Relaxed structures: Pm-3n Nb3Pt(100) on Pnma Sb2S3(100)

5 cells of Nb3Pt(100) on 3 of Sb2S3(100), with [02-1] along [001]; the film is strained by −0.2% and −2.7% in the plane and +1.4% along its normal. The learned potential PET-MAD placed the film on the substrate, for up to three pairs of terminations. DFT then relaxed up to 6 Å on each side of the interface, with the rest of the substrate held and the rest of the film rigid, and the same atoms of each slab alone.

The interface (75 Nb, 25 Pt, 72 S and 48 Sb atoms), relaxed in r2SCAN+rVV10:
220
Lattice="0 11.2201 0 -11.5166 0 0 0 0 48" pbc="T T F"
S -10.566 2.081 6.666
S -6.727 2.081 6.666
S -2.888 2.081 6.666
Sb -8.645 0.428 7.355
Sb -4.806 0.428 7.355
Sb -0.967 0.428 7.355
S -8.645 4.945 7.407
S -4.807 4.945 7.407
S -0.968 4.945 7.407
S -10.561 9.772 8.483
S -6.722 9.772 8.483
S -2.883 9.772 8.483
Sb -10.565 3.829 8.594
Sb -6.726 3.829 8.594
Sb -2.887 3.829 8.594
Sb -8.642 7.598 9.343
Sb -4.803 7.598 9.343
Sb -0.964 7.598 9.343
S -8.642 1.307 9.626
S -4.803 1.307 9.626
S -0.964 1.307 9.626
S -10.562 6.249 10.378
S -6.724 6.249 10.378
S -2.885 6.249 10.378
Sb -10.568 10.801 10.719
Sb -6.729 10.801 10.719
Sb -2.89 10.801 10.719
S -8.643 9.023 11.394
S -4.805 9.023 11.394
S -0.966 9.023 11.394
S -10.557 3.47 12.396
S -6.718 3.47 12.396
S -2.879 3.47 12.396
Sb -8.637 5.224 13.049
Sb -4.799 5.224 13.049
Sb -0.96 5.224 13.049
S -8.637 0.681 13.32
S -4.799 0.681 13.32
S -0.96 0.681 13.32
S -10.557 6.979 14.169
S -6.718 6.979 14.169
S -2.879 6.979 14.169
Sb -10.557 1.948 14.414
Sb -6.718 1.948 14.414
Sb -2.879 1.948 14.414
Sb -8.637 9.272 15.07
Sb -4.799 9.272 15.07
Sb -0.96 9.272 15.07
S -8.637 4.241 15.314
S -4.799 4.241 15.314
S -0.96 4.241 15.314
S -10.557 10.539 16.163
S -6.718 10.539 16.163
S -2.879 10.539 16.163
Sb -10.557 5.997 16.435
Sb -6.718 5.997 16.435
Sb -2.879 5.997 16.435
S -8.637 7.751 17.087
S -4.799 7.751 17.087
S -0.96 7.751 17.087
S -10.557 2.14 18.118
S -6.718 2.14 18.118
S -2.879 2.14 18.118
Sb -8.637 0.387 18.77
Sb -4.799 0.387 18.77
Sb -0.96 0.387 18.77
S -8.637 4.929 19.042
S -4.799 4.929 19.042
S -0.96 4.929 19.042
S -10.557 9.851 19.891
S -6.718 9.851 19.891
S -2.879 9.851 19.891
Sb -10.557 3.662 20.135
Sb -6.718 3.662 20.135
Sb -2.879 3.662 20.135
Sb -8.637 7.558 20.791
Sb -4.799 7.558 20.791
Sb -0.96 7.558 20.791
S -8.637 1.369 21.036
S -4.799 1.369 21.036
S -0.96 1.369 21.036
S -10.557 6.291 21.885
S -6.718 6.291 21.885
S -2.879 6.291 21.885
Sb -10.557 10.834 22.156
Sb -6.718 10.834 22.156
Sb -2.879 10.834 22.156
S -8.637 9.08 22.809
S -4.799 9.08 22.809
S -0.96 9.08 22.809
S -6.628 3.545 23.782
S -2.789 3.581 23.894
S -10.152 3.746 24.041
Sb -8.215 5.424 24.183
S -8.525 0.556 24.688
Sb -4.339 5.387 24.784
S -0.585 0.7 24.893
S -4.933 0.608 25.034
Sb -0.722 5.604 25.006
Sb -6.693 2.066 25.776
Sb -2.842 2.069 25.891
Sb -10.434 2.163 25.892
S -2.722 6.903 25.884
Sb -11.317 9.164 25.913
S -7.149 6.139 26.382
Sb -6.47 8.659 26.471
S -10.682 6.812 26.647
S -0.864 3.8 26.746
S -4.52 3.858 26.829
Sb -8.782 10.324 26.759
S -0.76 9.198 28.225
Sb -2.191 5.933 28.629
S -3.976 9.667 28.889
S -11.075 0.949 29.039
S -6.917 3.356 28.977
Sb -10.68 4.357 28.976
Sb -5.947 6.343 28.963
S -8.928 8.214 29.022
S -3.617 1.673 29.135
S -6.756 0.277 29.18
Nb -4.146 4.189 29.347
Nb -11.224 7.182 29.306
Nb -6.43 9.056 29.505
Nb -1.733 11.168 29.587
Nb -8.873 2.108 29.718
Nb -4.73 11.212 30.882
Nb -5.885 2.284 31.047
Nb -8.116 6.85 30.992
Nb -0.052 2.323 31.091
Nb -6.945 4.56 31.09
Nb -1.237 4.577 31.072
Nb -3.522 8.973 31.14
Pt -2.946 2.337 31.318
Nb -2.366 6.756 31.303
Nb -9.4 8.979 31.297
Pt -0.724 8.995 31.268
Nb -10.533 11.218 31.262
Pt -7.68 11.187 31.32
Pt -9.737 4.572 31.406
Pt -5.181 6.815 31.428
Nb -1.851 0.033 32.328
Nb -11.003 6.752 32.347
Nb -8.712 2.285 32.39
Nb -4.158 4.494 32.391
Nb -6.443 8.982 32.374
Pt -4.129 10.134 33.644
Nb -6.403 0.588 33.692
Pt -11.052 1.166 33.72
Nb -4.122 1.704 33.717
Nb -1.81 2.836 33.743
Pt -6.423 3.404 33.717
Pt -1.809 5.623 33.745
Nb -11.019 3.983 33.759
Nb -8.7 5.095 33.82
Nb -6.421 6.224 33.78
Pt -8.71 7.867 33.753
Nb -1.814 8.469 33.78
Nb -11.039 9.555 33.775
Nb -8.727 10.711 33.816
Nb -4.092 7.34 33.856
Nb -1.83 0.038 35.022
Nb -8.728 2.275 35.031
Nb -4.122 4.516 35.047
Nb -11.043 6.758 35.045
Nb -6.413 9.026 35.038
Nb -10.452 0.036 36.346
Pt -7.567 0.036 36.347
Nb -4.687 0.034 36.344
Nb -5.846 2.28 36.346
Pt -2.96 2.28 36.347
Nb -0.081 2.278 36.344
Pt -9.87 4.524 36.347
Nb -6.991 4.522 36.344
Nb -1.239 4.524 36.346
Nb -8.149 6.768 36.346
Pt -5.264 6.769 36.347
Nb -2.384 6.766 36.344
Nb -9.294 9.01 36.344
Nb -3.542 9.012 36.346
Pt -0.657 9.012 36.347
Nb -1.813 0.034 37.691
Nb -8.723 2.277 37.691
Nb -4.117 4.521 37.691
Nb -11.027 6.766 37.691
Nb -6.42 9.01 37.691
Nb -6.412 0.59 38.907
Pt -11.025 1.157 38.896
Nb -4.117 1.724 38.901
Nb -1.805 2.834 38.907
Pt -6.418 3.401 38.896
Nb -11.027 3.968 38.901
Nb -8.715 5.078 38.907
Pt -1.812 5.645 38.896
Nb -6.42 6.212 38.901
Nb -4.108 7.322 38.907
Pt -8.721 7.889 38.896
Nb -1.814 8.456 38.901
Nb -11.018 9.566 38.907
Pt -4.115 10.133 38.896
Nb -8.724 10.7 38.901
Nb -1.808 0.034 40.379
Nb -8.718 2.278 40.379
Nb -4.111 4.522 40.379
Nb -11.021 6.766 40.379
Nb -6.415 9.01 40.379
Pt -7.58 0.025 41.365
Nb -4.679 0.01 41.415
Nb -10.48 0.057 41.415
Nb -5.873 2.301 41.415
Pt -2.974 2.269 41.365
Nb -0.073 2.254 41.415
Pt -9.884 4.513 41.365
Nb -6.983 4.498 41.415
Nb -1.267 4.545 41.415
Nb -2.376 6.742 41.415
Nb -8.177 6.789 41.415
Pt -5.277 6.758 41.365
Nb -9.286 8.986 41.415
Nb -3.57 9.033 41.415
Pt -0.67 9.002 41.365

The strained slab of Pm-3n Nb3Pt(100) alone (75 Nb and 25 Pt atoms), relaxed in r2SCAN+rVV10:
100
Lattice="0 11.2201 0 -11.5166 0 0 0 0 25.6" pbc="T T F"
Nb -1.792 0.059 7.071
Nb -8.703 2.303 7.071
Nb -4.097 4.547 7.071
Nb -11.006 6.791 7.071
Nb -6.399 9.035 7.071
Pt -7.551 0.059 8.13
Pt -2.945 2.304 8.13
Pt -9.854 4.548 8.13
Pt -5.247 6.792 8.13
Pt -0.641 9.036 8.13
Nb -4.649 0.037 8.28
Nb -10.455 0.087 8.281
Nb -5.849 2.33 8.281
Nb -0.042 2.281 8.281
Nb -6.952 4.525 8.28
Nb -1.243 4.575 8.28
Nb -8.152 6.819 8.281
Nb -2.345 6.769 8.281
Nb -9.256 9.013 8.28
Nb -3.546 9.063 8.281
Nb -1.793 0.06 9.544
Nb -8.703 2.304 9.543
Nb -4.096 4.548 9.543
Nb -11.006 6.792 9.544
Nb -6.4 9.036 9.543
Nb -6.393 0.62 10.781
Nb -4.104 1.748 10.782
Nb -1.786 2.864 10.781
Nb -11.014 3.992 10.782
Nb -8.696 5.108 10.781
Nb -6.407 6.237 10.782
Nb -4.089 7.351 10.781
Nb -1.801 8.481 10.782
Nb -10.999 9.596 10.781
Nb -8.711 10.724 10.782
Pt -11.007 1.184 10.861
Pt -6.4 3.428 10.861
Pt -1.793 5.672 10.861
Pt -8.703 7.916 10.861
Pt -4.097 10.16 10.861
Nb -1.794 0.062 12.145
Nb -8.704 2.306 12.145
Nb -4.097 4.55 12.145
Nb -11.008 6.794 12.145
Nb -6.401 9.038 12.145
Nb -10.435 0.063 13.418
Pt -7.55 0.063 13.42
Nb -4.67 0.061 13.416
Nb -5.828 2.307 13.418
Pt -2.943 2.307 13.42
Nb -0.064 2.305 13.416
Nb -6.973 4.549 13.416
Pt -9.853 4.551 13.42
Nb -1.222 4.551 13.418
Nb -8.132 6.795 13.418
Pt -5.246 6.795 13.42
Nb -2.367 6.793 13.416
Nb -9.277 9.037 13.416
Nb -3.525 9.039 13.418
Pt -0.64 9.039 13.42
Nb -1.796 0.06 14.764
Nb -8.706 2.304 14.764
Nb -4.1 4.548 14.764
Nb -11.009 6.792 14.764
Nb -6.403 9.036 14.764
Nb -6.394 0.617 15.979
Pt -11.008 1.184 15.968
Nb -4.1 1.751 15.974
Nb -1.788 2.861 15.979
Pt -6.401 3.428 15.968
Nb -11.01 3.995 15.974
Nb -8.698 5.105 15.979
Pt -1.794 5.672 15.968
Nb -6.403 6.239 15.974
Nb -4.091 7.349 15.979
Pt -8.704 7.916 15.968
Nb -1.797 8.483 15.974
Nb -11.001 9.593 15.979
Pt -4.098 10.16 15.968
Nb -8.707 10.727 15.974
Nb -1.791 0.061 17.452
Nb -8.701 2.304 17.452
Nb -4.094 4.548 17.452
Nb -11.004 6.793 17.452
Nb -6.397 9.037 17.452
Pt -7.563 0.052 18.438
Pt -2.956 2.296 18.438
Pt -9.866 4.54 18.438
Pt -5.26 6.784 18.438
Pt -0.653 9.028 18.438
Nb -4.662 0.037 18.488
Nb -10.463 0.083 18.488
Nb -5.856 2.327 18.488
Nb -0.056 2.281 18.488
Nb -6.965 4.525 18.488
Nb -1.25 4.571 18.488
Nb -8.159 6.816 18.488
Nb -2.359 6.769 18.488
Nb -9.269 9.013 18.488
Nb -3.553 9.059 18.488

The interface (75 Nb, 25 Pt, 72 S and 48 Sb atoms), relaxed in r2SCAN+rVV10:
220
Lattice="0 11.2201 0 -11.5166 0 0 0 0 50.4" pbc="T T F"
S -10.566 2.081 7.509
S -6.727 2.081 7.509
S -2.888 2.081 7.509
Sb -8.645 0.428 8.198
Sb -4.806 0.428 8.198
Sb -0.967 0.428 8.198
S -8.645 4.945 8.25
S -4.807 4.945 8.25
S -0.968 4.945 8.25
S -10.561 9.772 9.325
S -6.722 9.772 9.325
S -2.883 9.772 9.325
Sb -10.565 3.829 9.437
Sb -6.726 3.829 9.437
Sb -2.887 3.829 9.437
Sb -8.642 7.598 10.186
Sb -4.803 7.598 10.186
Sb -0.964 7.598 10.186
S -8.642 1.307 10.469
S -4.803 1.307 10.469
S -0.964 1.307 10.469
S -10.562 6.249 11.22
S -6.724 6.249 11.22
S -2.885 6.249 11.22
Sb -10.568 10.801 11.561
Sb -6.729 10.801 11.561
Sb -2.89 10.801 11.561
S -8.643 9.023 12.237
S -4.805 9.023 12.237
S -0.966 9.023 12.237
S -10.557 3.47 13.239
S -6.718 3.47 13.239
S -2.879 3.47 13.239
Sb -8.637 5.224 13.892
Sb -4.799 5.224 13.892
Sb -0.96 5.224 13.892
S -8.637 0.681 14.163
S -4.799 0.681 14.163
S -0.96 0.681 14.163
S -10.557 6.979 15.012
S -6.718 6.979 15.012
S -2.879 6.979 15.012
Sb -10.557 1.948 15.257
Sb -6.718 1.948 15.257
Sb -2.879 1.948 15.257
Sb -8.637 9.272 15.912
Sb -4.799 9.272 15.912
Sb -0.96 9.272 15.912
S -8.637 4.241 16.157
S -4.799 4.241 16.157
S -0.96 4.241 16.157
S -10.557 10.539 17.006
S -6.718 10.539 17.006
S -2.879 10.539 17.006
Sb -10.557 5.997 17.278
Sb -6.718 5.997 17.278
Sb -2.879 5.997 17.278
S -8.637 7.751 17.93
S -4.799 7.751 17.93
S -0.96 7.751 17.93
S -10.557 2.14 18.961
S -6.718 2.14 18.961
S -2.879 2.14 18.961
Sb -8.637 0.387 19.613
Sb -4.799 0.387 19.613
Sb -0.96 0.387 19.613
S -8.637 4.929 19.885
S -4.799 4.929 19.885
S -0.96 4.929 19.885
S -10.557 9.851 20.734
S -6.718 9.851 20.734
S -2.879 9.851 20.734
Sb -10.557 3.662 20.978
Sb -6.718 3.662 20.978
Sb -2.879 3.662 20.978
Sb -8.637 7.558 21.634
Sb -4.799 7.558 21.634
Sb -0.96 7.558 21.634
S -8.637 1.369 21.879
S -4.799 1.369 21.879
S -0.96 1.369 21.879
S -10.557 6.291 22.727
S -6.718 6.291 22.727
S -2.879 6.291 22.727
Sb -10.557 10.834 22.999
Sb -6.718 10.834 22.999
Sb -2.879 10.834 22.999
S -8.637 9.08 23.652
S -4.799 9.08 23.652
S -0.96 9.08 23.652
S -2.768 3.26 24.644
S -10.652 3.527 24.779
S -7.005 3.483 24.898
Sb -8.579 5.653 25.09
Sb -1.105 5.076 25.354
Sb -5.012 5.32 25.47
S -8.701 0.582 25.835
S -4.883 0.607 25.777
S -0.744 0.476 25.894
S -6.805 6.812 26.358
S -3.168 6.999 26.641
Sb -10.44 2.033 26.742
S -10.345 6.521 26.695
Sb -3.108 2.112 26.785
Sb -6.7 1.958 26.853
Sb -9.575 8.868 27.003
Sb -0.925 9.533 27.076
S -4.793 3.916 27.53
S -1.228 4.191 27.683
S -8.245 3.818 28.537
Sb -2.421 6.147 28.758
Sb -6.643 5.651 29.288
Sb -3.225 10.267 29.296
S -8.937 8.106 29.35
S -11.063 1.03 29.579
Sb -10.744 5.257 29.971
S -7.495 0.476 30.236
S -5.765 8.36 30.222
S -0.5 9.125 30.218
S -3.067 2.77 30.317
Nb -8.268 3.609 30.932
Nb -1.276 1.366 31.306
Nb -3.611 5.773 31.346
Nb -1.283 6.957 31.297
Nb -8.116 9.287 31.337
Nb -10.494 2.51 31.422
Nb -3.629 0.486 31.518
Nb -10.346 7.963 31.472
Pt -3.635 8.601 31.473
Nb -5.832 10.42 31.48
Pt -10.537 10.803 31.506
Pt -6.022 1.994 31.615
Pt -1.272 4.156 31.621
Pt -8.24 6.31 31.602
Nb -5.943 4.655 31.776
Nb -5.899 7.426 32.535
Nb -1.387 9.817 32.478
Nb -8.319 0.915 32.572
Nb -3.618 3.131 32.72
Nb -10.503 5.227 32.777
Pt -7.045 9.822 33.949
Nb -11.104 0.798 33.991
Pt -2.418 0.805 34.021
Nb -0.723 3.03 34.05
Nb -1.9 5.306 34.007
Nb -3.028 7.548 33.97
Pt -0.151 7.524 33.958
Nb -8.754 7.572 34.032
Nb -9.953 9.77 33.982
Nb -4.179 9.79 34.004
Nb -5.312 0.806 34.076
Nb -6.544 3.024 34.087
Pt -9.344 3.059 34.056
Nb -7.656 5.294 34.085
Pt -4.717 5.336 34.114
Nb -8.229 0.758 35.246
Nb -5.933 7.578 35.247
Nb -1.304 9.754 35.213
Nb -3.61 3.037 35.329
Nb -10.541 5.319 35.328
Nb -3.61 0.249 36.622
Nb -1.31 1.365 36.621
Pt -5.919 1.929 36.62
Nb -10.52 2.493 36.622
Nb -8.22 3.609 36.621
Pt -1.312 4.173 36.62
Nb -5.913 4.737 36.622
Nb -3.614 5.853 36.621
Pt -8.223 6.417 36.62
Nb -1.307 6.981 36.622
Nb -10.524 8.097 36.621
Pt -3.616 8.661 36.62
Nb -8.216 9.225 36.622
Nb -5.917 10.341 36.621
Pt -10.526 10.905 36.62
Nb -8.225 0.805 37.888
Nb -3.619 3.049 37.888
Nb -10.529 5.293 37.888
Nb -5.922 7.537 37.888
Nb -1.315 9.781 37.888
Nb -11.108 0.8 39.248
Nb -5.35 0.807 39.247
Pt -2.466 0.804 39.177
Pt -9.376 3.048 39.177
Nb -6.501 3.044 39.248
Nb -0.744 3.051 39.247
Nb -7.654 5.295 39.247
Pt -4.77 5.292 39.177
Nb -1.895 5.288 39.248
Nb -8.805 7.532 39.248
Nb -3.047 7.539 39.247
Pt -0.163 7.536 39.177
Nb -9.957 9.783 39.247
Pt -7.073 9.78 39.177
Nb -4.198 9.776 39.248
Nb -8.233 0.8 40.497
Nb -3.627 3.044 40.497
Nb -10.537 5.288 40.497
Nb -5.93 7.532 40.497
Nb -1.323 9.776 40.497
Nb -3.598 0.254 41.727
Nb -1.34 1.361 41.731
Nb -10.508 2.498 41.727
Nb -8.25 3.605 41.731
Nb -5.901 4.742 41.727
Nb -3.643 5.849 41.731
Nb -1.294 6.986 41.727
Nb -10.553 8.093 41.731
Nb -8.204 9.23 41.727
Nb -5.946 10.337 41.731
Pt -5.935 1.923 41.836
Pt -1.329 4.167 41.836
Pt -8.239 6.411 41.836
Pt -3.632 8.655 41.836
Pt -10.542 10.899 41.836
Nb -8.248 0.796 42.936
Nb -3.642 3.04 42.936
Nb -10.552 5.284 42.936
Nb -5.945 7.528 42.936
Nb -1.338 9.772 42.936

The strained slab of Pm-3n Nb3Pt(100) alone (75 Nb and 25 Pt atoms), relaxed in r2SCAN+rVV10:
100
Lattice="0 11.2201 0 -11.5166 0 0 0 0 25.6" pbc="T T F"
Nb -3.656 0.257 7.072
Nb -1.387 1.381 7.074
Nb -10.566 2.501 7.072
Nb -8.297 3.625 7.074
Nb -5.96 4.745 7.072
Nb -3.691 5.869 7.074
Nb -1.353 6.989 7.072
Nb -10.601 8.113 7.074
Nb -8.263 9.233 7.072
Nb -5.994 10.357 7.074
Pt -5.977 1.941 7.19
Pt -1.371 4.184 7.19
Pt -8.281 6.428 7.19
Pt -3.674 8.672 7.19
Pt -10.584 10.917 7.19
Nb -8.281 0.819 8.104
Nb -3.674 3.062 8.104
Nb -10.584 5.306 8.104
Nb -5.978 7.551 8.104
Nb -1.371 9.795 8.104
Nb -11.181 0.824 9.635
Nb -5.382 0.813 9.636
Pt -2.523 0.818 9.564
Pt -9.433 3.062 9.564
Nb -6.574 3.068 9.635
Nb -0.775 3.057 9.636
Nb -7.685 5.301 9.636
Pt -4.827 5.306 9.564
Nb -1.968 5.312 9.635
Nb -3.079 7.545 9.636
Nb -8.877 7.556 9.635
Pt -0.22 7.55 9.564
Nb -9.989 9.789 9.636
Pt -7.13 9.794 9.564
Nb -4.271 9.8 9.635
Nb -8.282 0.818 10.821
Nb -3.676 3.062 10.821
Nb -10.586 5.306 10.821
Nb -5.979 7.55 10.821
Nb -1.372 9.794 10.821
Nb -3.671 0.261 12.181
Nb -1.371 1.377 12.18
Pt -5.98 1.941 12.18
Nb -10.581 2.505 12.181
Nb -8.281 3.621 12.18
Pt -1.373 4.185 12.18
Nb -5.974 4.749 12.181
Nb -3.675 5.865 12.18
Pt -8.283 6.429 12.18
Nb -1.367 6.993 12.181
Nb -10.585 8.109 12.18
Pt -3.677 8.673 12.18
Nb -8.277 9.237 12.181
Nb -5.978 10.353 12.18
Pt -10.587 10.917 12.18
Nb -8.286 0.817 13.447
Nb -3.679 3.061 13.447
Nb -10.589 5.305 13.447
Nb -5.983 7.549 13.447
Nb -1.376 9.793 13.447
Pt -2.527 0.816 14.736
Pt -9.437 3.06 14.736
Pt -4.83 5.304 14.736
Pt -0.224 7.548 14.736
Pt -7.134 9.792 14.736
Nb -11.169 0.811 14.807
Nb -5.411 0.819 14.806
Nb -6.562 3.055 14.807
Nb -0.804 3.063 14.806
Nb -7.714 5.307 14.806
Nb -1.956 5.3 14.807
Nb -8.865 7.544 14.807
Nb -3.108 7.551 14.806
Nb -10.018 9.795 14.806
Nb -4.259 9.787 14.807
Nb -8.294 0.812 16.056
Nb -3.688 3.056 16.056
Nb -10.598 5.3 16.056
Nb -5.991 7.544 16.056
Nb -1.384 9.788 16.056
Nb -3.658 0.266 17.286
Nb -1.401 1.372 17.29
Nb -10.568 2.51 17.286
Nb -8.311 3.616 17.29
Nb -5.962 4.754 17.286
Nb -3.704 5.86 17.29
Nb -1.355 6.998 17.286
Nb -10.614 8.104 17.29
Nb -8.265 9.242 17.286
Nb -6.007 10.348 17.29
Pt -5.996 1.935 17.395
Pt -1.39 4.179 17.395
Pt -8.3 6.423 17.395
Pt -3.693 8.667 17.395
Pt -10.603 10.911 17.395
Nb -8.309 0.808 18.495
Nb -3.703 3.052 18.495
Nb -10.612 5.296 18.495
Nb -6.006 7.54 18.495
Nb -1.399 9.784 18.495
